Relaxed surfaces of Bi4InTe7 (P-3m1)

Miller indices refer to the conventional cell with roughly a = 4.3 Å, c = 23.8 Å. A slab's termination, or an adsorbate's site, needn't be the most stable one. Unless it was free, the lattice is the bulk crystal's, which may come from another functional.

A (0001) slab (4 Bi, 1 In and 7 Te atoms), relaxed in PBEsol with the first 6 atoms held:
12
Lattice="4.3618 0 0 -2.1809 3.7775 0 0 0 35.7218" pbc="T T F"
Bi 2.181 1.259 13.021
Te 0 2.518 14.76
Te 0 0 17.359
Bi 2.181 1.259 19.099
Te 0 2.518 21.144
In 0 0 22.925
Te 2.181 1.259 7.262
Bi 0 2.518 8.968
Te 0 0 10.997
Te 2.181 1.259 24.708
Bi 0 2.518 26.758
Te 0 0 28.464

A (10-13) slab (32 Bi, 8 In and 56 Te atoms), relaxed in PBEsol:
96
Lattice="8.7237 0 0 2.1809 26.4145 0 0 0 28.1086" pbc="T T F"
Te 8.722 10.633 7.137
Bi 2.016 8.441 7.752
Bi 6.709 8.442 7.753
Te 2.174 3.436 7.949
Te 6.55 3.436 7.949
Te 4.361 6.23 7.907
Te 8.724 6.269 7.995
Bi 4.362 1.495 8.512
Bi 8.723 1.498 8.482
Te 4.384 25.261 8.626
Te 8.702 25.264 8.628
Te 4.38 21.204 9.26
Te 8.706 21.206 9.263
In 2.181 23.383 9.304
In 6.543 23.375 9.331
Te 2.186 13.704 9.736
Te 6.537 13.704 9.732
Te 4.359 16.639 9.812
Te 8.726 16.638 9.817
Bi 2.182 18.783 9.778
Bi 6.541 18.813 9.784
Bi 8.724 11.695 10.042
Bi 4.362 11.827 10.315
Te 2.183 9.1 10.583
Te 6.54 9.099 10.585
Bi 4.362 6.697 10.809
Bi 8.724 6.784 11.093
Te 2.162 4.596 11.304
Te 6.561 4.596 11.304
Te 4.363 1.783 11.438
Te 8.723 1.764 11.422
Bi 4.366 26.032 11.767
Bi 8.72 26.029 11.769
Te 2.18 23.719 12.223
Te 6.544 23.714 12.226
In 4.357 21.457 12.279
In 8.73 21.451 12.278
Te 2.183 19.257 12.707
Te 6.542 19.264 12.714
Bi 4.365 16.804 12.844
Bi 8.722 16.805 12.835
Te 8.724 11.979 13.222
Te 4.362 12.012 13.31
Te 2.177 14.765 13.31
Te 6.548 14.761 13.307
Bi 2.129 9.949 13.847
Bi 6.595 9.95 13.846
Te 4.361 7.528 14.017
Te 8.724 7.542 14.092
Bi 2.233 5.121 14.262
Bi 6.49 5.12 14.263
Te 2.185 0.305 14.799
Te 6.538 0.31 14.802
Te 8.723 3.059 14.799
Te 4.362 3.091 14.886
Bi 2.178 24.681 15.264
Bi 6.545 24.68 15.274
Te 4.36 22.228 15.402
Te 8.724 22.221 15.395
In 2.186 20.027 15.829
In 6.537 20.033 15.83
Te 4.363 17.766 15.885
Te 8.723 17.771 15.883
Bi 2.177 15.453 16.342
Bi 6.547 15.456 16.34
Te 4.362 13.307 16.687
Te 8.723 13.288 16.671
Te 2.2 10.475 16.804
Te 6.524 10.474 16.805
Bi 4.362 8.287 17.016
Bi 8.724 8.374 17.3
Te 2.178 5.97 17.525
Te 6.545 5.971 17.524
Bi 8.724 3.244 17.794
Bi 4.361 3.376 18.067
Bi 4.361 22.702 18.33
Bi 8.726 22.672 18.325
Te 2.184 24.845 18.296
Te 6.54 24.847 18.292
Te 2.175 1.366 18.372
Te 6.548 1.366 18.377
In 4.362 18.102 18.804
In 8.724 18.11 18.778
Te 2.162 20.281 18.848
Te 6.561 20.279 18.845
Te 2.159 16.224 19.483
Te 6.565 16.221 19.481
Bi 4.362 13.573 19.627
Bi 8.724 13.575 19.597
Te 4.361 8.802 20.113
Te 8.725 8.841 20.202
Te 2.188 11.635 20.16
Te 6.536 11.635 20.16
Bi 2.346 6.629 20.356
Bi 6.376 6.628 20.356
Te 4.363 4.437 20.971

A (21-30) slab (32 Bi, 8 In and 56 Te atoms), relaxed in PBEsol with the first 40 atoms held:
96
Lattice="11.5403 0 0 0 23.8601 0 0 0 27.3097" pbc="T T F"
In 10.716 0 11.513
Te 10.716 5.567 11.513
Te 10.716 11.93 11.513
Te 10.716 18.293 11.513
Bi 1.649 3.826 11.989
Bi 1.649 9.904 11.989
Te 1.649 15.695 11.989
Te 1.649 22.079 11.989
Te 4.122 1.781 12.465
Te 4.122 8.165 12.465
Bi 4.122 13.956 12.465
Bi 4.122 20.034 12.465
In 6.594 0 12.941
Te 6.594 5.567 12.941
Te 6.594 11.93 12.941
Te 6.594 18.293 12.941
Bi 9.067 3.826 13.417
Bi 9.067 9.904 13.417
Te 9.067 15.695 13.417
Te 9.067 22.079 13.417
Te 0 1.781 13.893
Te 0 8.165 13.893
Bi 0 13.956 13.893
Bi 0 20.034 13.893
In 2.473 0 14.369
Te 2.473 5.567 14.369
Te 2.473 11.93 14.369
Te 2.473 18.293 14.369
Bi 4.946 3.826 14.845
Bi 4.946 9.904 14.845
Te 4.946 15.695 14.845
Te 4.946 22.079 14.845
Te 7.419 1.781 15.321
Te 7.419 8.165 15.321
Bi 7.419 13.956 15.321
Bi 7.419 20.034 15.321
In 9.892 0 15.796
Te 9.892 5.567 15.796
Te 9.892 11.93 15.796
Te 9.892 18.293 15.796
Te 11.537 5.583 7.229
Te 2.447 15.679 7.71
Bi 2.259 3.936 7.88
Te 5.337 1.654 8.083
Bi 4.763 13.974 8.387
Te 7.387 5.631 8.615
Te 7.424 11.952 8.662
Te 9.832 15.707 9.022
Bi 9.828 4.107 9.099
Te 9.679 22.349 9.074
In 7.326 0.023 9.179
Bi 9.965 9.956 9.423
Te 0.875 1.907 9.472
Bi 0.764 14.233 9.549
Te 0.879 8.298 9.658
Te 3.284 12.015 9.948
Bi 0.904 20.032 9.895
In 3.439 0.305 9.985
Te 3.314 5.58 10.091
Te 3.296 18.454 10.059
Bi 5.855 3.864 10.439
Bi 5.862 10.281 10.606
Te 5.754 15.716 10.554
Te 5.714 22.07 10.65
Bi 8.286 14.007 10.828
Te 8.224 8.223 11.046
Te 8.304 1.897 11.121
Bi 8.252 20.297 11.138
Bi 0.815 3.563 16.172
Te 0.763 21.963 16.189
Te 0.843 15.637 16.264
Bi 0.781 9.853 16.481
Te 3.353 1.79 16.659
Bi 3.206 13.579 16.704
Te 3.313 8.144 16.756
Bi 3.212 19.996 16.871
Te 5.754 18.28 17.219
Te 5.771 5.406 17.251
In 5.629 23.555 17.324
Bi 8.163 3.828 17.415
Te 5.783 11.845 17.361
Te 8.189 15.562 17.652
Bi 8.303 9.627 17.76
Te 8.193 21.953 17.838
Bi 10.643 13.904 17.886
In 1.742 23.838 18.131
Te 10.929 1.511 18.236
Bi 10.78 19.753 18.21
Te 10.776 8.153 18.288
Te 1.643 11.908 18.648
Te 1.68 18.229 18.694
Bi 4.305 9.886 18.923
Te 3.73 22.206 19.227
Bi 6.808 19.924 19.429
Te 6.621 8.181 19.599
Te 9.071 18.277 20.081

A (21-33) slab (32 Bi, 8 In and 56 Te atoms), relaxed in PBEsol with the first 36 atoms held:
96
Lattice="11.5403 0 0 0.8243 24.2415 0 0 0 25.6929" pbc="T T F"
Te 11.54 0.576 10.861
In 3.297 22.98 11.015
Te 5.77 21.143 11.169
Bi 8.243 19.046 11.276
Te 1.649 14.607 11.446
Te 10.716 17.249 11.437
Bi 4.122 12.812 11.607
Te 6.594 10.733 11.717
Bi 9.067 8.655 11.828
Te 2.473 4.218 11.998
Te 11.54 6.859 11.989
Bi 4.946 2.421 12.159
Te 7.419 0.324 12.266
In 10.716 22.728 12.42
Te 1.649 20.891 12.574
Bi 4.122 18.793 12.681
Te 6.594 16.997 12.842
Te 9.067 14.355 12.851
Bi 11.54 12.56 13.012
Te 2.473 10.481 13.123
Bi 4.946 8.402 13.233
Te 9.892 3.965 13.404
Te 7.419 6.607 13.394
Bi 0.824 2.169 13.565
Te 3.297 0.071 13.672
In 6.594 22.476 13.825
Te 9.067 20.638 13.979
Bi 11.54 18.541 14.086
Te 2.473 16.744 14.247
Te 4.946 14.103 14.256
Bi 7.419 12.307 14.418
Te 9.892 10.229 14.528
Bi 0.824 8.15 14.638
Te 5.77 3.713 14.809
Te 3.297 6.355 14.8
Bi 8.243 1.916 14.97
Te 2.398 15.299 7.148
Te 7.456 11.544 7.471
Bi 4.732 13.531 7.579
Te 3.277 4.947 7.761
Te 0.859 7.651 7.763
Bi 9.96 9.41 7.826
Te 8.521 0.903 7.872
Bi 5.572 3.193 8.084
Te 2.204 21.882 8.273
Te 9.808 15.181 8.514
Te 7.376 17.98 8.625
In 11.384 23.357 8.607
Bi 5.017 19.609 8.704
Te 3.257 11.334 8.787
Bi 0.728 13.611 8.777
Bi 5.862 9.593 9.089
Te 10.707 4.861 9.172
Te 8.225 7.475 9.163
Te 4.186 0.888 9.284
Bi 1.555 3.199 9.366
In 7.575 23.651 9.628
Te 9.694 21.433 9.8
Bi 8.283 13.157 9.991
Te 5.719 14.877 10.012
Te 3.221 17.652 9.982
Bi 0.82 19.598 10.05
Te 10.712 10.934 10.232
Bi 1.681 8.691 10.326
Te 6.613 4.433 10.545
Te 4.221 7.142 10.571
Bi 9.2 2.738 10.674
Te 11.547 24.103 15.169
Te 4.9 20.268 15.309
In 2.497 22.227 15.54
Te 0.853 13.765 15.611
Te 9.901 16.458 15.642
Bi 7.349 18.204 15.622
Bi 3.243 11.657 15.708
Bi 8.366 7.557 16.062
Te 5.813 9.841 16.058
Te 1.677 3.301 16.233
Te 10.852 6.046 16.176
Bi 4.155 1.338 16.263
Te 7.544 23.787 16.39
In 9.83 21.617 16.659
Bi 3.418 17.711 16.894
Te 0.806 19.944 16.936
Bi 10.688 11.768 16.954
Te 8.176 13.348 17.028
Te 5.843 16.084 17.075
Bi 4.309 7.653 17.24
Te 1.634 9.666 17.264
In 5.945 21.753 17.549
Bi 11.394 1.447 17.59
Te 9.04 3.099 17.568
Te 6.653 5.825 17.621
Bi 10.916 17.665 18.129
Te 3.706 23.345 18.116
Te 7.948 19.961 18.31
Te 1.678 15.955 18.483

A (10-11) slab (24 Bi, 6 In and 42 Te atoms), relaxed in PBEsol:
72
Lattice="8.7237 0 0 2.1809 24.1573 0 0 0 25.7192" pbc="T T F"
Te 2.179 15.334 7.143
Te 6.544 15.358 7.164
In 8.706 23.58 7.203
Te 2.178 4.748 8.029
Te 6.553 4.732 7.996
Te 2.205 21.609 8.128
Bi 4.361 13.681 8.196
Bi 8.724 13.678 8.195
Te 6.516 21.622 8.169
Bi 4.368 3.134 9.086
Bi 8.725 3.124 9.101
Te 2.182 11.253 9.157
Te 6.54 11.253 9.157
Bi 8.731 19.729 9.328
Bi 4.343 19.548 9.412
Te 2.189 0.684 10.089
Te 6.547 0.669 10.109
Te 6.567 17.586 10.13
Bi 4.362 9.196 10.158
Bi 8.723 9.201 10.153
Te 2.15 17.611 10.15
In 2.218 22.944 10.636
In 6.518 22.937 10.693
Te 2.177 7.219 11.025
Te 6.545 7.218 11.026
Te 4.358 14.794 10.956
Te 8.726 14.788 10.958
Te 4.364 4.329 11.812
Te 8.719 4.31 11.833
Bi 2.186 12.825 11.82
Bi 6.536 12.831 11.818
Te 4.347 21.078 11.962
Te 8.747 21.132 11.959
Bi 2.194 2.386 12.762
Bi 6.527 2.441 12.833
Te 4.363 10.599 12.862
Te 8.723 10.605 12.857
Bi 6.558 18.763 12.886
Bi 2.167 18.818 12.957
Te 0.015 0.126 13.758
Te 4.339 0.072 13.76
Bi 2.175 8.379 13.899
Bi 6.549 8.373 13.901
Te 4.367 16.894 13.886
Te 8.722 16.875 13.907
Te 2.185 13.985 14.694
Te 6.541 13.986 14.693
Te 4.359 6.416 14.762
Te 8.728 6.41 14.763
In 8.748 22.424 15.027
In 4.324 22.417 15.083
Te 2.211 3.593 15.569
Te 6.518 3.618 15.589
Bi 4.363 12.003 15.566
Bi 8.724 12.008 15.561
Te 2.173 20.52 15.63
Te 6.538 20.535 15.61
Bi 8.742 1.656 16.307
Bi 4.355 1.475 16.391
Te 2.18 9.951 16.563
Te 6.546 9.951 16.562
Bi 4.361 18.08 16.618
Bi 8.718 18.069 16.633
Bi 4.362 7.526 17.524
Bi 8.725 7.523 17.524
Te 8.751 23.739 17.55
Te 4.338 23.752 17.591
Te 2.184 16.456 17.69
Te 6.533 16.472 17.723
In 6.56 21.781 18.516
Te 6.542 5.846 18.555
Te 2.183 5.87 18.576

A (10-14) slab (16 Bi, 4 In and 28 Te atoms), relaxed in PBEsol with the first 24 atoms held:
48
Lattice="4.3618 0 0 0 28.242 0 0 0 24.4604" pbc="T T F"
Te 2.181 2.682 10.421
Te 0 14.607 10.521
Te 2.181 26.379 10.524
Bi 0 0.538 10.554
Bi 2.181 7.693 10.614
Te 0 10.079 10.635
In 0 24.2 10.635
Te 0 5.551 10.748
Bi 2.181 12.465 10.655
Bi 0 19.62 10.715
Te 2.181 22.022 10.745
Te 2.181 17.476 10.848
Te 0 0.661 13.613
Te 2.181 12.586 13.713
Te 0 24.358 13.715
Bi 2.181 26.759 13.746
Bi 0 5.672 13.806
Te 2.181 8.058 13.826
Bi 0 10.444 13.846
In 2.181 22.179 13.826
Te 2.181 3.53 13.939
Bi 2.181 17.599 13.906
Te 0 20.001 13.937
Te 0 15.455 14.039
Te 0 0.187 7.247
Te 0 4.841 7.29
Te 2.181 16.77 7.31
Bi 2.181 2.836 7.467
Te 2.181 12.198 7.462
Bi 0 14.775 7.557
Te 0 24.247 7.605
In 2.181 26.485 7.619
Te 2.181 7.718 7.65
Bi 0 9.978 7.674
Te 0 19.698 7.7
Bi 2.181 21.865 7.741
Bi 0 24.514 16.719
Bi 2.181 8.159 16.787
Te 0 10.42 16.81
In 0 19.894 16.841
Te 2.181 26.681 16.761
Bi 2.181 3.362 16.903
Te 2.181 22.132 16.855
Te 0 5.939 16.999
Bi 0 15.301 16.993
Te 0 1.367 17.151
Te 2.181 13.296 17.171
Te 2.181 17.95 17.213

A (10-13) slab (16 Bi, 4 In and 28 Te atoms), relaxed in PBEsol with the first 18 atoms held:
48
Lattice="4.3618 0 0 2.1809 26.4145 0 0 0 28.086" pbc="T T F"
In 2.181 23.173 11.666
Te 4.362 21.024 12.039
Bi 2.181 18.637 12.299
Te 2.181 13.637 12.713
Te 4.362 16.524 12.69
Bi 4.362 11.526 13.104
Te 2.181 9.156 13.372
Bi 4.362 6.785 13.64
Te 2.181 4.674 14.032
Te 4.362 1.787 14.054
Bi 4.362 26.09 14.445
Te 2.181 23.702 14.705
In 4.362 21.553 15.078
Te 2.181 19.404 15.451
Bi 4.362 17.016 15.711
Te 4.362 12.017 16.125
Te 2.181 14.904 16.102
Bi 2.181 9.906 16.516
Te 4.362 5.07 7.199
Bi 2.181 3.187 7.732
Te 4.362 0.509 7.831
In 4.361 25.056 8.506
Te 2.181 22.86 8.667
Bi 4.362 20.485 9.077
Te 4.362 15.384 9.256
Te 2.18 18.344 9.292
Bi 2.181 13.437 9.752
Te 4.362 10.861 9.972
Bi 2.181 8.682 10.449
Te 2.181 3.469 10.687
Te 4.362 6.424 10.69
Bi 4.362 1.333 10.985
Te 4.362 25.365 11.401
Te 4.362 7.474 16.841
Bi 2.181 5.027 17.177
Te 4.362 2.902 17.452
Te 4.362 26.361 17.484
Bi 2.181 24.208 17.669
Te 4.361 21.863 18.085
In 2.181 19.639 18.352
Te 4.362 17.749 18.948
Bi 2.181 15.099 19.055
Te 2.181 10.217 19.471
Te 4.362 13.132 19.477
Bi 4.362 7.981 19.726
Te 2.181 5.771 20.225
Bi 4.362 3.188 20.423
Te 2.181 1.296 20.947

A (21-32) slab (32 Bi, 8 In and 56 Te atoms), relaxed in PBEsol with the first 38 atoms held:
96
Lattice="11.5403 0 0 -3.2972 24.0304 0 0 0 25.8957" pbc="T T F"
Te 3.297 11.506 10.821
In 7.419 23.521 10.821
Bi 5.77 9.438 11.053
Te -1.649 21.696 11.082
Te 8.243 7.655 11.319
Bi 0.824 19.609 11.312
Te 10.716 5.018 11.483
Te 3.297 17.825 11.578
Bi 1.649 3.234 11.749
Te 5.77 15.188 11.741
Te 4.122 1.147 11.978
Bi 8.243 13.405 12.007
Te -0.824 11.337 12.239
In 3.297 23.352 12.239
Bi 1.649 9.268 12.471
Te 5.77 21.527 12.5
Te 4.122 7.485 12.737
Bi 8.243 19.439 12.729
Te 6.594 4.849 12.901
Te -0.824 17.655 12.995
Bi 9.067 3.064 13.166
Te 1.649 15.018 13.159
Te 0 0.977 13.396
Bi 4.122 13.236 13.425
Te 6.594 11.167 13.657
In -0.824 23.182 13.657
Bi 9.067 9.098 13.888
Te 1.649 21.357 13.918
Bi 4.122 19.27 14.147
Te 0 7.315 14.154
Te 2.473 4.679 14.318
Te 6.594 17.485 14.413
Bi 4.946 2.895 14.584
Te 9.067 14.849 14.577
Te 7.419 0.807 14.813
Bi 0 13.066 14.843
Te 2.473 10.997 15.074
In 6.594 23.012 15.074
Te 0.009 5.483 7.179
Te 6.532 15.665 7.447
Te 5.27 1.54 7.618
Bi 2.286 3.783 7.681
Te 0.002 11.892 7.993
Bi 8.878 13.913 7.959
Te 6.341 22.321 8.202
Te 5.028 8.23 8.511
Bi 2.534 9.827 8.502
In 3.995 23.841 8.509
Te 7.372 5.478 8.618
Te -0.009 18.402 8.724
Bi -2.387 20.014 8.709
Te 2.389 15.607 8.792
Bi 9.801 3.867 8.898
Te 0.848 1.59 9.001
Bi 4.852 14.05 9.133
Te 7.388 11.778 9.258
In 3.402 0.02 9.377
Bi 9.953 9.998 9.726
Te 2.349 21.89 9.731
Te 0.805 7.909 9.924
Bi 4.921 20.079 10.014
Te 3.294 5.203 10.058
Te 7.372 18.142 10.105
Bi 5.848 3.481 10.213
Te -1.697 15.4 10.31
Bi 0.842 13.677 10.375
Te 8.314 1.44 10.642
Te -2.544 21.063 15.254
Bi 4.928 8.827 15.521
Te 7.467 7.103 15.585
Bi -0.077 19.022 15.683
Te 9.938 4.362 15.79
Te 2.476 17.3 15.838
Bi 0.849 2.425 15.882
Te 4.965 14.594 15.972
Te 3.421 0.614 16.164
Bi 7.357 12.505 16.169
In 2.368 22.484 16.518
Te 9.922 10.726 16.638
Bi 0.918 8.453 16.762
Te 4.922 20.913 16.895
Bi 7.51 18.636 16.997
Te 3.381 6.896 17.104
Bi 8.158 2.489 17.187
Te 5.78 4.102 17.172
Te -1.602 17.025 17.278
Bi 3.236 12.676 17.394
Te 0.743 14.274 17.385
In -1.522 22.693 17.387
Te 10.97 0.183 17.694
Bi 8.433 8.591 17.937
Te 5.769 10.612 17.903
Bi 3.485 18.72 18.215
Te 0.5 20.964 18.277
Te -0.762 6.838 18.449
Te 5.761 17.021 18.717

A (12-32) slab (32 Bi, 8 In and 56 Te atoms), relaxed in PBEsol with the first 42 atoms held:
96
Lattice="11.5403 0 0 3.2972 24.0304 0 0 0 28.5416" pbc="T T F"
In 10.716 0.509 12.144
Te 4.122 8.729 12.119
Te 6.594 12.524 12.144
Bi 11.54 20.683 12.127
Bi 1.649 4.365 12.162
Te 9.067 16.319 12.17
Bi 11.54 14.649 12.849
Te 14.013 19.012 12.806
Te 4.946 22.827 12.829
Te 4.122 2.391 12.878
Te 6.594 6.206 12.901
Bi 9.067 10.569 12.858
Te 11.54 8.899 13.537
Bi 7.419 20.853 13.544
In 6.594 0.679 13.562
Bi 9.067 4.535 13.58
Te 2.473 12.694 13.562
Te 4.946 16.489 13.587
Te 9.892 19.182 14.223
Te 12.365 22.997 14.246
Te 11.54 2.56 14.295
Te 2.473 6.375 14.318
Bi 4.946 10.738 14.275
Bi 7.419 14.819 14.266
In 2.473 0.848 14.98
Bi 4.946 4.704 14.997
Te 7.419 9.069 14.954
Te 9.892 12.863 14.98
Te 12.365 16.658 15.005
Bi 3.297 21.023 14.962
Te 5.77 19.351 15.641
Te 7.419 2.73 15.713
Te 9.892 6.545 15.736
Bi 12.365 10.908 15.693
Bi 3.297 14.989 15.684
Te 8.243 23.167 15.664
In 9.892 1.018 16.397
Bi 0.824 4.874 16.415
Te 3.297 9.238 16.372
Te 5.77 13.033 16.397
Te 8.243 16.828 16.422
Bi 10.716 21.192 16.379
Te 11.628 5.482 7.254
Te 9.888 15.783 7.931
Bi 2.301 3.869 8.058
Te 5.333 1.669 8.587
Te 7.455 5.77 8.642
Bi 12.172 14.145 8.781
Bi 9.887 4.32 9.291
Te 3.346 12.198 9.328
Te 5.74 16.02 9.255
In 7.363 0.211 9.849
Te 0.913 2.095 9.946
Bi 8.19 14.588 9.907
Te 13.017 22.722 9.942
Te 3.35 5.794 10.011
Bi 5.85 10.262 10.301
Bi 5.912 4.219 10.635
Te 10.716 12.405 10.595
In 3.491 0.613 10.657
Te 8.309 8.679 10.734
Te 13.17 16.127 10.712
Bi 4.198 20.552 10.967
Bi 4.188 14.513 11.223
Te 6.589 19.008 11.349
Bi 1.775 10.769 11.43
Te 8.35 2.345 11.525
Te 10.739 6.089 11.522
Te 9.032 22.652 11.523
Te 3.332 2.906 17.019
Te 13.166 19.468 17.019
Te 4.015 23.212 17.017
Bi 10.589 14.788 17.112
Te 5.776 6.549 17.193
Bi 8.177 11.045 17.319
Bi 8.166 5.005 17.574
Te 10.735 9.431 17.83
Te 4.055 16.878 17.807
In 5.576 0.914 17.884
Te 13.189 13.153 17.946
Bi 6.453 21.338 17.907
Bi 6.515 15.295 18.24
Te 9.014 19.763 18.53
Te 10.888 2.835 18.6
Bi 4.175 10.97 18.635
Te 11.452 23.462 18.596
In 1.705 1.316 18.692
Te 9.018 13.359 19.214
Te 6.625 9.538 19.286
Bi 14.018 21.237 19.25
Bi 11.733 11.412 19.761
Te 4.91 19.788 19.9
Te 7.032 23.889 19.954
Bi 10.064 21.689 20.483
Te 2.477 9.775 20.611
Te 12.277 20.075 21.287

A (21-31) slab (32 Bi, 8 In and 56 Te atoms), relaxed in PBEsol with the first 42 atoms held:
96
Lattice="11.5403 0 0 4.1215 23.9028 0 0 0 26.9669" pbc="T T F"
Te 8.243 7.923 11.186
Te 5.77 15.468 11.16
In 14.838 23.647 11.173
Te 10.716 5.301 11.506
Bi 8.243 13.704 11.532
Te 5.77 21.84 11.542
Bi 1.649 3.535 11.877
Te 10.716 11.653 11.886
Bi 8.243 19.77 11.895
Te 4.122 1.465 12.23
Bi 13.189 9.602 12.24
Te 10.716 18.005 12.266
Te 4.122 7.838 12.611
Te 13.189 15.383 12.586
In 10.716 23.562 12.598
Te 6.594 5.216 12.931
Bi 4.122 13.619 12.957
Te 13.189 21.755 12.967
Bi 9.067 3.45 13.302
Te 6.594 11.568 13.311
Bi 4.122 19.685 13.32
Te 11.54 1.38 13.655
Bi 9.067 9.516 13.665
Te 6.594 17.92 13.691
Te 11.54 7.752 14.036
Te 9.067 15.298 14.011
In 6.594 23.476 14.023
Te 2.473 5.13 14.356
Bi 11.54 13.534 14.382
Te 9.067 21.67 14.392
Bi 4.946 3.365 14.727
Te 2.473 11.482 14.736
Bi 11.54 19.6 14.745
Te 7.419 1.295 15.08
Bi 4.946 9.431 15.09
Te 14.013 17.834 15.116
Te 4.946 15.212 15.436
In 14.013 23.391 15.449
Te 7.419 7.667 15.461
Te 9.892 5.045 15.781
Bi 7.419 13.448 15.807
Te 4.946 21.585 15.817
Te 11.532 5.569 7.229
Te 5.291 1.605 7.847
Bi 2.259 3.889 7.781
Te 13.987 15.601 8.318
Te 7.38 5.554 8.627
Te 13.771 22.289 8.631
In 11.425 23.83 8.836
Bi 4.791 13.854 8.903
Bi 9.819 3.994 9.009
Te 7.459 11.861 9.097
Te 0.858 1.774 9.252
Bi 5.045 20.006 9.281
Te 7.423 18.405 9.384
In 3.409 0.161 9.68
Bi 9.953 9.786 9.687
Te 9.763 15.544 9.738
Te 12.421 8.135 9.816
Te 3.307 5.401 10.087
Bi 12.267 14.078 10.065
Te 9.802 21.948 10.202
Bi 5.845 3.669 10.34
Te 3.293 11.801 10.32
Bi 12.343 20.161 10.57
Te 3.281 18.223 10.818
Te 8.296 1.66 10.893
Bi 5.867 10.059 10.868
Bi 0.807 3.022 16.035
Te 9.937 11.415 16.216
Bi 7.336 19.471 16.302
Te 3.385 1.234 16.429
Te 9.887 17.753 16.563
Bi 12.338 9.275 16.722
Te 12.389 15.054 16.847
Te 3.331 7.548 16.89
In 9.759 22.992 16.926
Te 5.787 4.804 17.214
Bi 3.217 12.978 17.167
Bi 8.173 3.205 17.298
Te 12.325 21.433 17.374
Bi 3.39 19.178 17.605
Te 5.789 11.209 17.718
In 5.904 23.304 17.874
Te 10.937 0.9 17.995
Bi 8.312 8.97 17.988
Te 5.804 17.572 18.004
Te 8.157 14.814 18.268
Te 10.784 7.468 18.419
Bi 10.667 13.245 18.415
Bi 10.908 19.327 18.835
Te 7.922 21.566 18.79
Te 13.202 11.186 19.014
Bi 4.314 9.155 19.16
Te 13.2 17.681 19.438
Te 6.637 7.415 19.738
